Relaxed surfaces of KBBe2F2O3 (R32)

Miller indices refer to the conventional cell with roughly a = 4.4 Å, c = 18.7 Å. A slab's termination, or an adsorbate's site, needn't be the most stable one. Unless it was free, the lattice is the bulk crystal's, which may come from another functional.

A (0001) slab (6 B, 12 Be, 12 F, 6 K and 18 O atoms), relaxed in r2SCAN:
54
Lattice="4.4256 0 0 0 7.6654 0 0 0 34.0819" pbc="T T F"
K 0.046 7.655 8.201
F 2.262 6.538 8.739
F 4.348 2.401 8.784
Be 4.407 2.54 10.285
Be 2.221 6.389 10.277
O 0.673 3.914 10.827
O 3.048 5.108 10.813
B 4.416 5.095 10.803
O 0.672 6.293 10.775
O 2.899 0.081 10.902
O 0.846 1.264 10.897
B 2.216 1.275 10.92
O 2.905 2.45 10.947
Be 2.198 3.841 11.409
Be 0.009 7.641 11.456
F 2.177 3.9 12.937
F 0.04 7.59 12.967
K 4.41 2.571 13.906
K 2.231 6.376 13.994
F 2.215 1.285 14.94
F 0.002 5.101 14.952
Be 2.215 1.279 16.463
Be 0.003 5.108 16.472
B 0.003 0 17.041
O 3.058 0 17.041
O 0.688 1.186 17.04
O 2.901 2.647 17.038
O 0.848 3.833 17.041
B 2.216 3.833 17.041
O 2.901 5.019 17.043
O 0.688 6.48 17.042
Be 0.003 2.557 17.61
Be 2.215 6.386 17.619
F 0.002 2.564 19.13
F 2.215 6.38 19.141
K 2.231 1.29 20.088
K 4.41 5.094 20.176
F 0.04 0.076 21.114
F 2.177 3.765 21.145
Be 0.009 0.024 22.626
Be 2.198 3.824 22.673
O 2.905 5.216 23.135
O 0.846 6.401 23.185
B 2.216 6.391 23.162
O 2.899 7.584 23.179
O 0.672 1.373 23.307
O 3.048 2.557 23.269
B 4.416 2.57 23.278
O 0.673 3.751 23.254
Be 2.221 1.276 23.805
Be 4.407 5.126 23.797
F 2.262 1.127 25.343
F 4.348 5.264 25.297
K 0.046 0.01 25.881

A (0001) slab (3 B, 6 Be, 6 F, 3 K and 9 O atoms), relaxed in r2SCAN with the first 11 atoms held:
27
Lattice="4.4256 0 0 -2.2128 3.8327 0 0 0 33.0897" pbc="T T F"
F 0 0 12.962
K 0 2.555 13.954
F 2.213 1.278 14.946
Be 2.213 1.278 16.467
B 0 0 17.041
O 3.056 0 17.041
O 0.685 1.186 17.041
O -1.528 2.647 17.041
Be 0 2.555 17.614
F 0 2.555 19.136
K 2.213 1.278 20.128
K 0 0 7.942
F 0 2.555 8.76
Be 0 2.555 10.317
O 2.902 0.094 10.847
O 0.843 1.273 10.847
O 2.894 2.466 10.847
B 2.213 1.278 10.865
Be 0 0 11.472
F 0 0 20.855
Be 0 0 22.411
O 0.696 1.377 22.908
O -1.368 2.542 22.908
B 0 2.555 22.949
O 0.672 3.747 22.908
Be 2.213 1.278 23.542
F 2.213 1.278 25.007

A (10-14) slab (4 B, 8 Be, 8 F, 4 K and 12 O atoms), relaxed in r2SCAN:
36
Lattice="4.4256 0 0 0 8.0145 0 0 0 26.2447" pbc="T T F"
O 0.609 6.002 8.144
F 2.343 1.468 8.395
Be 2.069 5.764 8.459
K 0.172 2.975 8.689
F 2.479 4.403 8.797
B 4.372 6.95 8.817
O 2.979 6.965 8.85
Be 2.178 0.304 9.331
O 0.6 7.924 9.565
O 2.834 0.714 10.805
Be 4.391 0.276 11.018
F 0.041 3.982 11.302
O 0.79 1.532 11.673
B 2.163 1.53 11.667
K 2.267 5.532 11.758
F 0.046 7.087 11.965
Be 4.393 2.805 12.267
O 2.845 2.348 12.535
O 0.632 3.223 13.71
Be 2.18 2.765 13.977
F 2.259 6.498 14.28
K 0.054 0.038 14.487
O 3.003 4.039 14.572
B 4.376 4.04 14.578
F 2.254 1.588 14.943
Be 2.178 5.295 15.227
O 0.621 4.857 15.439
O 2.813 5.661 16.679
Be 4.391 5.266 16.914
F 0.266 1.167 17.447
O 0.766 6.62 17.395
B 2.159 6.636 17.428
K 2.385 2.596 17.555
F 0.13 4.103 17.85
Be 4.282 7.821 17.786
O 2.822 7.583 18.101

A (10-17) slab (10 B, 20 Be, 20 F, 10 K and 30 O atoms), relaxed in r2SCAN with the first 32 atoms held:
90
Lattice="8.8513 0 0 -2.2128 10.8672 0 0 0 26.4474" pbc="T T F"
Be 0 0.675 11.3
Be 4.426 0.675 11.3
O 2.898 0.274 11.72
O 7.323 0.274 11.72
F 2.213 7.923 12.044
F 6.638 7.923 12.044
K 0 6.308 12.135
K 4.426 6.308 12.135
F 2.213 4.693 12.226
F 6.638 4.693 12.226
O 0.685 1.476 12.55
O 5.11 1.476 12.55
Be 2.213 1.074 12.97
Be 6.638 1.074 12.97
B 0 2.452 13.224
O 3.056 2.452 13.224
B 4.426 2.452 13.224
O 7.482 2.452 13.224
Be 2.213 3.829 13.478
Be 6.638 3.829 13.478
O 0.685 3.428 13.897
O 5.11 3.428 13.897
F 2.213 0.21 14.222
F 6.638 0.21 14.222
K 2.213 9.462 14.312
K 6.638 9.462 14.312
F 0 7.847 14.403
F 4.426 7.847 14.403
O 2.898 4.63 14.727
O 7.323 4.63 14.727
Be 0 4.229 15.147
Be 4.426 4.229 15.147
F 4.566 9.185 7.874
F -0.048 9.265 7.92
K 6.654 10.527 7.964
O 2.82 5.811 8.564
O 7.244 5.798 8.608
Be -0.132 5.682 8.928
Be 4.271 5.687 8.967
O 0.773 6.945 8.974
B 2.167 6.908 8.983
O 5.197 6.926 9.027
B 6.585 6.89 9.023
Be -0.034 8.379 9.121
Be 4.376 8.37 9.111
O -1.599 8 9.523
O 2.838 7.996 9.516
F 0.276 4.451 9.616
F 4.652 4.498 9.741
F 0.022 1.492 9.999
K 2.398 3.133 10.02
K 6.757 3.143 10.025
F 4.482 1.577 10.087
O 0.645 9.146 10.422
O 5.079 9.179 10.392
Be 2.193 8.793 10.772
Be 6.612 8.788 10.788
B -0.009 10.149 11.063
O -1.384 10.168 11.055
O 3.04 10.158 11.091
B 4.403 10.156 11.063
O 0.828 5.611 15.358
B 2.191 5.615 15.385
O 5.255 5.604 15.39
B 6.629 5.621 15.385
Be -0.02 6.975 15.675
Be 4.401 6.985 15.66
O 7.284 6.623 16.027
O 2.868 6.592 16.055
K 2.325 1.778 16.428
F 0.057 3.321 16.359
F 4.444 3.417 16.448
K 6.849 1.74 16.455
F 0.279 0.338 16.687
O 0.632 7.77 16.927
O 5.037 7.782 16.921
F 4.673 0.572 17.008
Be 2.177 7.433 17.318
Be 6.598 7.371 17.336
O 2.984 8.895 17.36
B 4.375 8.901 17.411
O -1.433 8.788 17.515
B -0.041 8.846 17.474
Be 6.516 10.047 17.5
Be 2.063 10.135 17.55
O 0.6 9.953 17.882
O 5.047 9.973 17.857
K 4.408 5.224 18.487
F 6.562 6.46 18.517
F 2.391 6.666 18.581
